Relaxed structures: AlP/ZnSe on GaAs0.5P0.5(110)

Each layer is strained to the substrate's lattice, and an alloy is one quasirandom cell.

Bulk AlP, strained in its (110) plane (AlP), relaxed in r2SCAN+rVV10:
{"group": "Imm2", "cell": {"a": 3.831, "b": 3.919, "c": 5.543}, "sites": [["Al", "2b", 0, 0.5, 0.2515], ["P", "2a", 0, 0, 0.4985]]}

A superlattice of the two layers (8 Al, 8 P, 8 Se and 8 Zn atoms), relaxed in r2SCAN:
32
Lattice="3.9195 0 0 0 5.543 0 0 0 31.5439" pbc="T T T"
P 1.96 4.209 0.974
Al 0 5.525 1.016
P 0 1.446 2.873
Al 1.96 2.812 2.876
Al 0 0.035 4.788
P 1.96 4.21 4.795
P 0 1.438 6.702
Al 1.96 2.806 6.708
Al 0 0.035 8.616
P 1.96 4.21 8.622
P 0 1.438 10.529
Al 1.96 2.807 10.536
Al 0 0.04 12.448
P 1.96 4.218 12.451
Al 1.96 2.754 14.308
P 0 1.437 14.35
Zn 0 0.072 16.224
Se 1.96 4.116 16.333
Se 0 1.304 18.351
Zn 1.96 2.729 18.361
Se 1.96 4.085 20.385
Zn 0 5.509 20.385
Se 0 1.312 22.419
Zn 1.96 2.736 22.417
Se 1.96 4.083 24.449
Zn 0 5.508 24.451
Se 0 1.313 26.483
Zn 1.96 2.738 26.483
Se 1.96 4.076 28.517
Zn 0 5.5 28.507
Se 0 1.344 30.535
Zn 1.96 2.844 30.644
